Relaxed structures from a DFT study of an adlayer of PF3 on Al/Rh-terminated RhAl(110)

They can include metastable forms and reference structures, such as a clean host or a free molecule. Learned potentials proposed many of the starting structures, and made any amorphous part.

A slab (Al32F3PRh32), relaxed in rev-vdW-DF2 with the first 32 atoms held:
68
Lattice="10.3569 0 0 -3.4523 9.7646 0 0 0 22.5" pbc="T T F"
Rh 0.863 1.221 6
Al 3.452 1.221 6
Rh 6.042 1.221 6
Al 8.631 1.221 6
Al 0 3.662 6
Rh 2.589 3.662 6
Al 5.178 3.662 6
Rh 7.768 3.662 6
Rh -0.863 6.103 6
Al 1.726 6.103 6
Rh 4.315 6.103 6
Al 6.905 6.103 6
Al -1.726 8.544 6
Rh 0.863 8.544 6
Al 3.452 8.544 6
Rh 6.042 8.544 6
Al 0 0 8.114
Rh 2.589 0 8.114
Al 5.178 0 8.114
Rh 7.768 0 8.114
Rh -0.863 2.441 8.114
Al 1.726 2.441 8.114
Rh 4.315 2.441 8.114
Al 6.905 2.441 8.114
Al -1.726 4.882 8.114
Rh 0.863 4.882 8.114
Al 3.452 4.882 8.114
Rh 6.042 4.882 8.114
Rh -2.589 7.324 8.114
Al 0 7.324 8.114
Rh 2.589 7.324 8.114
Al 5.179 7.324 8.114
Rh 0.862 1.219 10.184
Al 3.453 1.224 10.242
Rh 6.043 1.22 10.182
Al 8.628 1.217 10.249
Rh 2.548 3.69 10.216
Al 5.175 3.66 10.242
Rh 7.766 3.661 10.184
Rh -0.823 6.074 10.214
Rh 4.316 6.104 10.185
Al 6.907 6.105 10.242
Al -1.727 8.541 10.242
Rh 0.864 8.545 10.185
Al 3.456 8.549 10.249
Rh 6.04 8.546 10.182
Al -0.011 3.647 10.258
Al 1.737 6.118 10.256
Rh 2.589 -0.001 12.248
Rh 4.312 2.444 12.237
Rh 6.04 4.882 12.248
Rh -2.587 7.322 12.238
Rh 7.769 0.002 12.257
Rh 9.489 2.435 12.257
Rh 2.595 7.333 12.254
Al 5.182 0.016 12.447
Al 1.737 2.405 12.402
Al 3.486 4.882 12.406
Al 8.591 4.883 12.401
Al 5.191 7.333 12.447
Al -0.014 7.356 12.406
Al 6.893 2.434 12.451
Rh 0.862 4.886 12.462
Al 6.901 9.752 12.452
P 0.847 4.856 14.638
F 1.642 3.737 15.428
F -0.523 4.705 15.42
F 1.397 6.096 15.452

A slab (Al32F3PRh32), relaxed in rev-vdW-DF2 with the first 32 atoms held:
68
Lattice="10.3569 0 0 -3.4523 9.7646 0 0 0 22.5" pbc="T T F"
Rh 0.863 1.221 6
Al 3.452 1.221 6
Rh 6.042 1.221 6
Al 8.631 1.221 6
Al 0 3.662 6
Rh 2.589 3.662 6
Al 5.178 3.662 6
Rh 7.768 3.662 6
Rh -0.863 6.103 6
Al 1.726 6.103 6
Rh 4.315 6.103 6
Al 6.905 6.103 6
Al -1.726 8.544 6
Rh 0.863 8.544 6
Al 3.452 8.544 6
Rh 6.042 8.544 6
Al 0 0 8.114
Rh 2.589 0 8.114
Al 5.178 0 8.114
Rh 7.768 0 8.114
Rh -0.863 2.441 8.114
Al 1.726 2.441 8.114
Rh 4.315 2.441 8.114
Al 6.905 2.441 8.114
Al -1.726 4.882 8.114
Rh 0.863 4.882 8.114
Al 3.452 4.882 8.114
Rh 6.042 4.882 8.114
Rh -2.589 7.324 8.114
Al 0 7.324 8.114
Rh 2.589 7.324 8.114
Al 5.179 7.324 8.114
Rh 0.823 1.25 10.215
Al 3.45 1.218 10.242
Rh 6.041 1.219 10.185
Rh 7.808 3.634 10.215
Rh 2.591 3.663 10.184
Al 5.182 3.664 10.242
Rh -0.862 6.105 10.184
Al 1.728 6.106 10.25
Rh 4.314 6.104 10.182
Al 6.903 6.1 10.242
Al -1.725 8.548 10.242
Rh 0.864 8.543 10.182
Al 3.449 8.539 10.249
Rh 6.04 8.543 10.185
Al 8.62 1.205 10.256
Al 0.01 3.676 10.259
Rh 2.586 0.002 12.238
Rh 4.316 2.442 12.248
Rh 6.044 4.88 12.238
Rh -2.589 7.325 12.248
Rh 0.867 4.888 12.258
Rh 2.587 7.321 12.257
Rh 4.309 9.756 12.254
Al 1.765 2.442 12.401
Al 6.87 2.443 12.406
Al -1.738 4.92 12.401
Al 5.174 7.308 12.447
Al -3.44 9.733 12.406
Al 1.713 9.756 12.447
Rh 9.492 2.439 12.462
Al 3.463 4.889 12.452
Al 0.003 7.336 12.452
P -0.841 2.474 14.638
F 0.528 2.329 15.422
F 8.982 3.745 15.419
F 8.708 1.389 15.458

A slab (Al32F6P2Rh32), relaxed in rev-vdW-DF2 with the first 32 atoms held:
72
Lattice="10.3569 0 0 -3.4523 9.7646 0 0 0 22.5" pbc="T T F"
Rh 0.863 1.221 6
Al 3.452 1.221 6
Rh 6.042 1.221 6
Al 8.631 1.221 6
Al 0 3.662 6
Rh 2.589 3.662 6
Al 5.178 3.662 6
Rh 7.768 3.662 6
Rh -0.863 6.103 6
Al 1.726 6.103 6
Rh 4.315 6.103 6
Al 6.905 6.103 6
Al -1.726 8.544 6
Rh 0.863 8.544 6
Al 3.452 8.544 6
Rh 6.042 8.544 6
Al 0 0 8.114
Rh 2.589 0 8.114
Al 5.178 0 8.114
Rh 7.768 0 8.114
Rh -0.863 2.441 8.114
Al 1.726 2.441 8.114
Rh 4.315 2.441 8.114
Al 6.905 2.441 8.114
Al -1.726 4.882 8.114
Rh 0.863 4.882 8.114
Al 3.452 4.882 8.114
Rh 6.042 4.882 8.114
Rh -2.589 7.324 8.114
Al 0 7.324 8.114
Rh 2.589 7.324 8.114
Al 5.179 7.324 8.114
Rh 0.861 1.216 10.18
Al 8.626 1.214 10.24
Rh 5.996 1.253 10.213
Rh 2.589 3.662 10.239
Rh 7.768 3.662 10.181
Rh -0.818 6.07 10.213
Rh 4.318 6.108 10.18
Al 6.91 6.109 10.24
Al -1.73 8.535 10.24
Rh 0.863 8.544 10.184
Rh 6.042 8.544 10.174
Al 3.457 8.553 10.24
Al 3.441 1.208 10.252
Al -0.006 3.647 10.252
Al 5.184 3.677 10.253
Al 1.738 6.115 10.252
Rh 7.764 0.005 12.236
Rh -2.585 7.319 12.236
Rh 2.598 7.336 12.249
Rh -0.872 9.753 12.249
Rh 9.49 2.432 12.25
Rh 6.046 4.891 12.25
Al 1.699 2.394 12.364
Al 6.935 2.434 12.406
Al 3.48 4.929 12.364
Al 8.601 4.889 12.406
Al -0.016 7.341 12.412
Al 1.742 9.747 12.412
Rh 4.301 2.451 12.452
Rh 0.878 4.872 12.452
Al 5.2 7.353 12.468
Al 6.883 9.735 12.468
P 4.389 2.468 14.63
P 0.792 4.854 14.629
F 5.742 2.122 15.378
F 1.112 3.517 15.417
F 4.077 3.806 15.419
F -0.562 5.192 15.378
F 3.454 1.514 15.472
F 1.722 5.813 15.47

A slab (Al32F6P2Rh32), relaxed in rev-vdW-DF2 with the first 32 atoms held:
72
Lattice="10.3569 0 0 -3.4523 9.7646 0 0 0 22.5" pbc="T T F"
Rh 0.863 1.221 6
Al 3.452 1.221 6
Rh 6.042 1.221 6
Al 8.631 1.221 6
Al 0 3.662 6
Rh 2.589 3.662 6
Al 5.178 3.662 6
Rh 7.768 3.662 6
Rh -0.863 6.103 6
Al 1.726 6.103 6
Rh 4.315 6.103 6
Al 6.905 6.103 6
Al -1.726 8.544 6
Rh 0.863 8.544 6
Al 3.452 8.544 6
Rh 6.042 8.544 6
Al 0 0 8.114
Rh 2.589 0 8.114
Al 5.178 0 8.114
Rh 7.768 0 8.114
Rh -0.863 2.441 8.114
Al 1.726 2.441 8.114
Rh 4.315 2.441 8.114
Al 6.905 2.441 8.114
Al -1.726 4.882 8.114
Rh 0.863 4.882 8.114
Al 3.452 4.882 8.114
Rh 6.042 4.882 8.114
Rh -2.589 7.324 8.114
Al 0 7.324 8.114
Rh 2.589 7.324 8.114
Al 5.179 7.324 8.114
Rh 0.863 1.221 10.182
Al 3.457 1.228 10.242
Rh 6.042 1.221 10.176
Al 8.626 1.213 10.242
Rh 2.543 3.694 10.214
Al 5.171 3.655 10.242
Rh 7.763 3.658 10.181
Rh -0.863 6.103 10.239
Rh 4.315 6.103 10.185
Rh 0.867 8.548 10.181
Rh 6.088 8.512 10.214
Al 3.46 8.551 10.242
Al -0.013 3.651 10.253
Al 1.734 6.118 10.252
Al 6.897 6.088 10.252
Al -1.714 8.555 10.253
Rh 4.309 2.444 12.238
Rh 4.321 9.762 12.238
Rh 2.596 0.007 12.252
Rh 9.487 2.435 12.252
Rh 6.033 4.871 12.25
Rh 2.597 7.335 12.25
Al 10.34 0.026 12.407
Al 1.743 2.415 12.407
Al 8.596 4.842 12.365
Al 3.474 4.872 12.414
Al 5.157 7.333 12.414
Al 0.035 7.364 12.365
Al 5.199 0.03 12.47
Al 6.884 2.412 12.47
Rh 0.848 4.892 12.453
Rh -2.574 7.314 12.453
P 0.855 4.792 14.63
P -2.582 7.413 14.63
F 1.615 3.616 15.373
F -0.514 4.656 15.416
F -1.213 7.548 15.416
F 7.016 8.589 15.373
F 1.46 5.978 15.477
F 7.17 6.226 15.477

A slab (Al32F6P2Rh32), relaxed in rev-vdW-DF2 with the first 32 atoms held:
72
Lattice="10.3569 0 0 -3.4523 9.7646 0 0 0 22.5" pbc="T T F"
Rh 0.863 1.221 6
Al 3.452 1.221 6
Rh 6.042 1.221 6
Al 8.631 1.221 6
Al 0 3.662 6
Rh 2.589 3.662 6
Al 5.178 3.662 6
Rh 7.768 3.662 6
Rh -0.863 6.103 6
Al 1.726 6.103 6
Rh 4.315 6.103 6
Al 6.905 6.103 6
Al -1.726 8.544 6
Rh 0.863 8.544 6
Al 3.452 8.544 6
Rh 6.042 8.544 6
Al 0 0 8.114
Rh 2.589 0 8.114
Al 5.178 0 8.114
Rh 7.768 0 8.114
Rh -0.863 2.441 8.114
Al 1.726 2.441 8.114
Rh 4.315 2.441 8.114
Al 6.905 2.441 8.114
Al -1.726 4.882 8.114
Rh 0.863 4.882 8.114
Al 3.452 4.882 8.114
Rh 6.042 4.882 8.114
Rh -2.589 7.324 8.114
Al 0 7.324 8.114
Rh 2.589 7.324 8.114
Al 5.179 7.324 8.114
Rh 0.861 1.219 10.179
Al 8.631 1.224 10.242
Rh 6.002 1.251 10.214
Rh 2.628 3.63 10.213
Al -0.001 3.661 10.242
Rh 7.769 3.664 10.18
Rh -0.865 6.101 10.179
Rh 4.276 6.133 10.214
Al 6.905 6.106 10.242
Al -1.727 8.543 10.242
Rh 0.902 8.512 10.213
Rh 6.042 8.546 10.18
Al 3.464 8.562 10.25
Al 3.442 1.202 10.252
Al 5.19 3.68 10.25
Al 1.716 6.085 10.253
Rh 7.771 0.015 12.24
Rh 0.862 4.871 12.244
Rh 6.045 4.897 12.24
Rh -0.864 9.753 12.243
Rh -0.863 2.443 12.251
Rh -2.589 7.325 12.251
Al 1.679 2.421 12.41
Al 6.947 2.462 12.412
Al 3.453 4.876 12.361
Al -0.046 7.303 12.411
Al 5.222 7.344 12.41
Al 1.727 9.758 12.361
Al 0.002 0.002 12.47
Rh 4.317 2.441 12.464
Al -1.725 4.884 12.469
Rh 2.591 7.324 12.464
P 4.296 2.382 14.642
P 2.579 7.273 14.643
F 4.782 1.075 15.397
F 2.935 2.567 15.429
F 3.054 5.963 15.4
F 1.225 7.477 15.437
F 5.151 3.416 15.475
F 3.451 8.3 15.466

A slab (Al32F9P3Rh32), relaxed in rev-vdW-DF2 with the first 32 atoms held:
76
Lattice="10.3569 0 0 -3.4523 9.7646 0 0 0 22.5" pbc="T T F"
Rh 0.863 1.221 6
Al 3.452 1.221 6
Rh 6.042 1.221 6
Al 8.631 1.221 6
Al 0 3.662 6
Rh 2.589 3.662 6
Al 5.178 3.662 6
Rh 7.768 3.662 6
Rh -0.863 6.103 6
Al 1.726 6.103 6
Rh 4.315 6.103 6
Al 6.905 6.103 6
Al -1.726 8.544 6
Rh 0.863 8.544 6
Al 3.452 8.544 6
Rh 6.042 8.544 6
Al 0 0 8.114
Rh 2.589 0 8.114
Al 5.178 0 8.114
Rh 7.768 0 8.114
Rh -0.863 2.441 8.114
Al 1.726 2.441 8.114
Rh 4.315 2.441 8.114
Al 6.905 2.441 8.114
Al -1.726 4.882 8.114
Rh 0.863 4.882 8.114
Al 3.452 4.882 8.114
Rh 6.042 4.882 8.114
Rh -2.589 7.324 8.114
Al 0 7.324 8.114
Rh 2.589 7.324 8.114
Al 5.179 7.324 8.114
Rh 0.864 1.225 10.176
Al 3.459 1.23 10.231
Rh 6.089 1.187 10.21
Al 8.64 1.231 10.247
Al -0.011 3.656 10.248
Rh 2.541 3.695 10.21
Al 5.172 3.653 10.233
Rh 7.764 3.659 10.18
Rh -0.867 6.106 10.243
Al 1.732 6.115 10.247
Rh 4.314 6.099 10.18
Al 6.896 6.09 10.246
Rh 0.866 8.546 10.176
Al 3.45 8.532 10.248
Rh 6.046 8.542 10.243
Al -1.718 8.555 10.243
Rh 2.594 0.007 12.243
Rh 4.316 2.442 12.219
Rh 6.033 4.871 12.248
Rh -0.863 2.446 12.253
Rh 2.593 7.325 12.253
Al 0.025 0.043 12.361
Al 5.146 0.026 12.412
Al 1.761 2.419 12.412
Al 6.872 2.454 12.425
Al 3.474 4.856 12.425
Al 8.59 4.857 12.369
Rh -2.583 7.334 12.449
Al 5.168 7.277 12.369
Al 0.032 7.361 12.361
Rh 0.845 4.89 12.453
Rh 4.329 9.751 12.453
P 0.864 4.754 14.627
P -2.475 7.484 14.618
P 4.196 9.725 14.627
F 6.271 0.279 15.343
F 1.629 3.564 15.343
F -1.068 7.426 15.348
F -2.993 8.794 15.348
F -0.498 4.6 15.421
F 4.513 8.393 15.421
F 8.541 0.938 15.487
F 1.481 5.923 15.489
F 7.138 6.436 15.532

A slab (Al32F9P3Rh32), relaxed in rev-vdW-DF2 with the first 32 atoms held:
76
Lattice="10.3569 0 0 -3.4523 9.7646 0 0 0 22.5" pbc="T T F"
Rh 0.863 1.221 6
Al 3.452 1.221 6
Rh 6.042 1.221 6
Al 8.631 1.221 6
Al 0 3.662 6
Rh 2.589 3.662 6
Al 5.178 3.662 6
Rh 7.768 3.662 6
Rh -0.863 6.103 6
Al 1.726 6.103 6
Rh 4.315 6.103 6
Al 6.905 6.103 6
Al -1.726 8.544 6
Rh 0.863 8.544 6
Al 3.452 8.544 6
Rh 6.042 8.544 6
Al 0 0 8.114
Rh 2.589 0 8.114
Al 5.178 0 8.114
Rh 7.768 0 8.114
Rh -0.863 2.441 8.114
Al 1.726 2.441 8.114
Rh 4.315 2.441 8.114
Al 6.905 2.441 8.114
Al -1.726 4.882 8.114
Rh 0.863 4.882 8.114
Al 3.452 4.882 8.114
Rh 6.042 4.882 8.114
Rh -2.589 7.324 8.114
Al 0 7.324 8.114
Rh 2.589 7.324 8.114
Al 5.179 7.324 8.114
Rh 0.862 1.217 10.176
Al 3.443 1.211 10.247
Al 8.624 1.212 10.231
Rh 5.994 1.255 10.21
Al -0.008 3.651 10.243
Rh 2.585 3.664 10.243
Al 5.181 3.675 10.248
Rh 7.764 3.659 10.176
Rh -0.859 6.1 10.243
Al 1.735 6.116 10.246
Rh 4.317 6.107 10.179
Al 6.898 6.091 10.247
Rh 0.867 8.547 10.18
Rh 6.09 8.511 10.21
Al -1.715 8.55 10.248
Al 3.459 8.553 10.233
Rh 7.767 -0.001 12.22
Rh 9.489 2.434 12.243
Rh 2.598 7.336 12.248
Rh 6.037 4.881 12.253
Rh -0.863 9.76 12.253
Al 10.322 0.022 12.412
Al 1.702 2.398 12.361
Al 6.937 2.416 12.412
Al 8.599 4.845 12.361
Rh 0.856 4.872 12.448
Al 3.462 4.93 12.369
Al 0.041 7.349 12.369
Al 5.156 7.35 12.426
Al 1.758 9.753 12.426
Rh 4.302 2.456 12.453
Rh -2.571 7.316 12.454
P 4.436 2.491 14.627
P 0.748 4.721 14.618
P -2.588 7.448 14.628
F 5.814 2.175 15.344
F 1.27 3.413 15.348
F -0.66 4.774 15.347
F 7.004 8.636 15.347
F 4.12 3.828 15.415
F -1.225 7.601 15.419
F 3.543 1.518 15.492
F 1.487 5.771 15.532
F 7.154 6.277 15.488

A slab (Al32F9P3Rh32), relaxed in rev-vdW-DF2 with the first 32 atoms held:
76
Lattice="10.3569 0 0 -3.4523 9.7646 0 0 0 22.5" pbc="T T F"
Rh 0.863 1.221 6
Al 3.452 1.221 6
Rh 6.042 1.221 6
Al 8.631 1.221 6
Al 0 3.662 6
Rh 2.589 3.662 6
Al 5.178 3.662 6
Rh 7.768 3.662 6
Rh -0.863 6.103 6
Al 1.726 6.103 6
Rh 4.315 6.103 6
Al 6.905 6.103 6
Al -1.726 8.544 6
Rh 0.863 8.544 6
Al 3.452 8.544 6
Rh 6.042 8.544 6
Al 0 0 8.114
Rh 2.589 0 8.114
Al 5.178 0 8.114
Rh 7.768 0 8.114
Rh -0.863 2.441 8.114
Al 1.726 2.441 8.114
Rh 4.315 2.441 8.114
Al 6.905 2.441 8.114
Al -1.726 4.882 8.114
Rh 0.863 4.882 8.114
Al 3.452 4.882 8.114
Rh 6.042 4.882 8.114
Rh -2.589 7.324 8.114
Al 0 7.324 8.114
Rh 2.589 7.324 8.114
Al 5.179 7.324 8.114
Rh 0.862 1.217 10.176
Al 3.443 1.211 10.247
Al 8.624 1.212 10.231
Rh 5.994 1.255 10.209
Al -0.008 3.651 10.243
Rh 2.585 3.664 10.243
Al 5.181 3.674 10.248
Rh 7.764 3.659 10.176
Rh -0.859 6.1 10.243
Al 1.735 6.115 10.245
Rh 4.317 6.107 10.18
Al 6.898 6.091 10.247
Rh 0.866 8.547 10.18
Rh 6.089 8.511 10.209
Al -1.715 8.55 10.248
Al 3.459 8.553 10.233
Rh 7.767 0 12.219
Rh 9.489 2.434 12.243
Rh 2.598 7.335 12.248
Rh 6.037 4.881 12.253
Rh -0.863 9.76 12.253
Al 10.322 0.022 12.411
Al 1.701 2.399 12.361
Al 6.937 2.416 12.412
Al 8.599 4.845 12.361
Rh 0.856 4.873 12.449
Al 3.463 4.929 12.369
Al 0.041 7.349 12.369
Al 5.156 7.349 12.425
Al 1.758 9.752 12.425
Rh 4.302 2.455 12.453
Rh -2.571 7.316 12.453
P 4.434 2.477 14.628
P 0.751 4.726 14.618
P -2.591 7.453 14.627
F 5.809 2.145 15.344
F -0.655 4.782 15.35
F 7.002 8.643 15.342
F 1.273 3.418 15.35
F 4.129 3.812 15.423
F -1.229 7.606 15.42
F 3.532 1.507 15.486
F 1.495 5.776 15.529
F 7.149 6.284 15.489

A slab (Al32F9P3Rh32), relaxed in rev-vdW-DF2 with the first 32 atoms held:
76
Lattice="10.3569 0 0 -3.4523 9.7646 0 0 0 22.5" pbc="T T F"
Rh 0.863 1.221 6
Al 3.452 1.221 6
Rh 6.042 1.221 6
Al 8.631 1.221 6
Al 0 3.662 6
Rh 2.589 3.662 6
Al 5.178 3.662 6
Rh 7.768 3.662 6
Rh -0.863 6.103 6
Al 1.726 6.103 6
Rh 4.315 6.103 6
Al 6.905 6.103 6
Al -1.726 8.544 6
Rh 0.863 8.544 6
Al 3.452 8.544 6
Rh 6.042 8.544 6
Al 0 0 8.114
Rh 2.589 0 8.114
Al 5.178 0 8.114
Rh 7.768 0 8.114
Rh -0.863 2.441 8.114
Al 1.726 2.441 8.114
Rh 4.315 2.441 8.114
Al 6.905 2.441 8.114
Al -1.726 4.882 8.114
Rh 0.863 4.882 8.114
Al 3.452 4.882 8.114
Rh 6.042 4.882 8.114
Rh -2.589 7.324 8.114
Al 0 7.324 8.114
Rh 2.589 7.324 8.114
Al 5.179 7.324 8.114
Al 3.453 1.222 10.235
Rh 6.042 1.22 10.177
Al 8.623 1.206 10.247
Rh 0.824 1.252 10.21
Rh 7.807 3.63 10.21
Al 0.011 3.678 10.246
Rh 2.588 3.662 10.177
Al 5.178 3.661 10.236
Rh -0.905 6.131 10.21
Al 1.715 6.09 10.247
Rh 4.272 6.129 10.21
Al 6.892 6.085 10.245
Rh 0.906 8.518 10.21
Rh 6.082 8.514 10.21
Al -1.712 8.563 10.243
Al 3.463 8.559 10.246
Rh 2.598 0.013 12.227
Rh 7.776 0.001 12.244
Rh 4.316 2.442 12.247
Rh 0.861 4.89 12.245
Rh 6.035 4.874 12.23
Al 0.017 0.003 12.36
Al 5.169 0.046 12.424
Al 1.773 2.448 12.425
Al 6.855 2.436 12.42
Al 3.464 4.834 12.422
Al 8.618 4.87 12.361
Al -0.003 7.34 12.36
Al 5.171 7.307 12.361
Rh -0.86 2.443 12.462
Rh -2.589 7.324 12.469
Rh 2.59 7.327 12.462
P 9.474 2.402 14.64
P 2.555 7.299 14.64
P 7.73 7.266 14.649
F 9.886 1.077 15.405
F 8.127 2.672 15.425
F -2.057 5.998 15.41
F 3.233 6.11 15.433
F 1.165 7.277 15.403
F 6.346 7.352 15.413
F 0.031 3.395 15.461
F -1.866 8.361 15.49
F 3.209 8.483 15.458

A slab (Al32F12P4Rh32), relaxed in rev-vdW-DF2 with the first 32 atoms held:
80
Lattice="10.3569 0 0 -3.4523 9.7646 0 0 0 22.5" pbc="T T F"
Rh 0.863 1.221 6
Al 3.452 1.221 6
Rh 6.042 1.221 6
Al 8.631 1.221 6
Al 0 3.662 6
Rh 2.589 3.662 6
Al 5.178 3.662 6
Rh 7.768 3.662 6
Rh -0.863 6.103 6
Al 1.726 6.103 6
Rh 4.315 6.103 6
Al 6.905 6.103 6
Al -1.726 8.544 6
Rh 0.863 8.544 6
Al 3.452 8.544 6
Rh 6.042 8.544 6
Al 0 0 8.114
Rh 2.589 0 8.114
Al 5.178 0 8.114
Rh 7.768 0 8.114
Rh -0.863 2.441 8.114
Al 1.726 2.441 8.114
Rh 4.315 2.441 8.114
Al 6.905 2.441 8.114
Al -1.726 4.882 8.114
Rh 0.863 4.882 8.114
Al 3.452 4.882 8.114
Rh 6.042 4.882 8.114
Rh -2.589 7.324 8.114
Al 0 7.324 8.114
Rh 2.589 7.324 8.114
Al 5.179 7.324 8.114
Rh 0.864 1.22 10.168
Al 3.448 1.213 10.239
Rh 6.043 1.22 10.245
Al 8.637 1.228 10.239
Al -0.005 3.653 10.239
Rh 2.59 3.661 10.245
Al 5.185 3.669 10.239
Rh 7.769 3.661 10.168
Rh -0.862 6.102 10.245
Al 1.733 6.11 10.239
Rh 4.316 6.102 10.168
Al 6.9 6.095 10.239
Rh 0.864 8.543 10.168
Al 3.448 8.536 10.238
Rh 6.043 8.543 10.245
Al -1.72 8.551 10.239
Rh -0.859 2.443 12.246
Rh 6.042 4.879 12.246
Rh 2.593 7.326 12.244
Rh -0.863 9.761 12.244
Al 0.007 0.044 12.363
Al 1.724 2.396 12.364
Al 6.947 2.459 12.363
Al 3.46 4.925 12.362
Al 8.593 4.862 12.365
Al 0.043 7.342 12.361
Al 5.176 7.277 12.364
Al 1.688 9.744 12.363
Rh 4.33 2.457 12.451
Rh 0.854 4.865 12.451
Rh -2.574 7.34 12.451
Rh 4.305 9.746 12.451
P 4.485 2.666 14.612
P 0.716 4.66 14.613
P -2.415 7.555 14.612
P 4.16 9.533 14.613
F 5.908 2.624 15.315
F 1.228 3.335 15.32
F 3.986 3.996 15.321
F -0.701 4.696 15.328
F -0.99 7.52 15.311
F 4.673 8.206 15.318
F -2.917 8.884 15.32
F 2.741 9.562 15.323
F 8.337 0.795 15.564
F 3.759 1.642 15.565
F 1.446 5.689 15.558
F 7.222 6.531 15.569

A slab (Al32F12P4Rh32), relaxed in rev-vdW-DF2 with the first 32 atoms held:
80
Lattice="10.3569 0 0 -3.4523 9.7646 0 0 0 22.5" pbc="T T F"
Rh 0.863 1.221 6
Al 3.452 1.221 6
Rh 6.042 1.221 6
Al 8.631 1.221 6
Al 0 3.662 6
Rh 2.589 3.662 6
Al 5.178 3.662 6
Rh 7.768 3.662 6
Rh -0.863 6.103 6
Al 1.726 6.103 6
Rh 4.315 6.103 6
Al 6.905 6.103 6
Al -1.726 8.544 6
Rh 0.863 8.544 6
Al 3.452 8.544 6
Rh 6.042 8.544 6
Al 0 0 8.114
Rh 2.589 0 8.114
Al 5.178 0 8.114
Rh 7.768 0 8.114
Rh -0.863 2.441 8.114
Al 1.726 2.441 8.114
Rh 4.315 2.441 8.114
Al 6.905 2.441 8.114
Al -1.726 4.882 8.114
Rh 0.863 4.882 8.114
Al 3.452 4.882 8.114
Rh 6.042 4.882 8.114
Rh -2.589 7.324 8.114
Al 0 7.324 8.114
Rh 2.589 7.324 8.114
Al 5.179 7.324 8.114
Rh 0.903 1.191 10.207
Al 3.463 1.236 10.239
Rh 6.081 1.192 10.207
Al 8.642 1.236 10.239
Al -0.01 3.648 10.24
Al 5.169 3.648 10.24
Rh 2.548 3.69 10.207
Rh 7.727 3.69 10.207
Rh -0.823 6.074 10.206
Al 1.737 6.118 10.238
Rh 4.356 6.074 10.207
Al 6.915 6.118 10.238
Al -1.736 8.53 10.239
Al 3.442 8.531 10.239
Rh 0.822 8.572 10.206
Rh 6 8.572 10.207
Rh -0.86 2.445 12.23
Rh 4.318 2.446 12.231
Rh -2.587 7.328 12.229
Rh 2.592 7.327 12.229
Al 5.172 0.001 12.363
Al 10.35 0.001 12.364
Al 1.728 2.436 12.365
Al 6.906 2.437 12.364
Al 3.447 4.883 12.364
Al 8.626 4.883 12.363
Al 0.002 7.318 12.362
Al 5.18 7.319 12.363
Rh 2.588 0.001 12.466
Rh 7.768 0.001 12.466
Rh 0.864 4.882 12.467
Rh 6.042 4.883 12.466
P 0.821 4.827 14.645
P 6.003 4.824 14.643
P -0.902 9.705 14.643
P 4.272 9.709 14.644
F 1.167 0.04 15.409
F 6.339 0.041 15.405
F 1.378 3.558 15.411
F 6.56 3.551 15.404
F -0.564 4.93 15.406
F 4.62 4.927 15.409
F -0.344 8.432 15.404
F 4.832 8.441 15.409
F 3.323 1.028 15.484
F 8.49 1.038 15.485
F 1.59 5.919 15.484
F 6.777 5.913 15.482

A slab (Al32F12P4Rh32), relaxed in rev-vdW-DF2 with the first 32 atoms held:
80
Lattice="10.3569 0 0 -3.4523 9.7646 0 0 0 22.5" pbc="T T F"
Rh 0.863 1.221 6
Al 3.452 1.221 6
Rh 6.042 1.221 6
Al 8.631 1.221 6
Al 0 3.662 6
Rh 2.589 3.662 6
Al 5.178 3.662 6
Rh 7.768 3.662 6
Rh -0.863 6.103 6
Al 1.726 6.103 6
Rh 4.315 6.103 6
Al 6.905 6.103 6
Al -1.726 8.544 6
Rh 0.863 8.544 6
Al 3.452 8.544 6
Rh 6.042 8.544 6
Al 0 0 8.114
Rh 2.589 0 8.114
Al 5.178 0 8.114
Rh 7.768 0 8.114
Rh -0.863 2.441 8.114
Al 1.726 2.441 8.114
Rh 4.315 2.441 8.114
Al 6.905 2.441 8.114
Al -1.726 4.882 8.114
Rh 0.863 4.882 8.114
Al 3.452 4.882 8.114
Rh 6.042 4.882 8.114
Rh -2.589 7.324 8.114
Al 0 7.324 8.114
Rh 2.589 7.324 8.114
Al 5.179 7.324 8.114
Rh 0.821 1.249 10.207
Al 3.443 1.207 10.239
Rh 6 1.249 10.207
Al 8.621 1.207 10.239
Rh 2.63 3.632 10.207
Rh 7.808 3.632 10.207
Al 0.011 3.678 10.238
Al 5.19 3.678 10.238
Rh -0.905 6.132 10.207
Al 1.716 6.089 10.239
Rh 4.274 6.132 10.207
Al 6.895 6.089 10.239
Rh 0.904 8.514 10.207
Rh 6.082 8.514 10.207
Al -1.715 8.56 10.238
Al 3.463 8.56 10.238
Rh 2.592 0.005 12.229
Rh 7.771 0.005 12.229
Rh 0.866 4.887 12.228
Rh 6.045 4.887 12.228
Al 1.721 2.442 12.363
Al 6.9 2.442 12.363
Al -1.724 4.878 12.363
Al 3.455 4.878 12.363
Al -0.006 7.325 12.363
Al 5.173 7.325 12.363
Al -3.45 9.76 12.364
Al 1.728 9.76 12.364
Rh -0.862 2.443 12.468
Rh 4.316 2.443 12.468
Rh -2.589 7.325 12.468
Rh 2.59 7.324 12.468
P 4.281 2.392 14.645
P 9.461 2.394 14.645
P 2.548 7.268 14.645
P 7.727 7.268 14.645
F -0.331 1.129 15.413
F 4.841 1.124 15.412
F 2.898 2.492 15.412
F 8.079 2.492 15.413
F -2.072 5.999 15.41
F 3.105 5.998 15.41
F 1.164 7.369 15.409
F 6.343 7.367 15.409
F -0.127 3.491 15.478
F 5.051 3.486 15.48
F -1.861 8.36 15.484
F 3.318 8.36 15.484
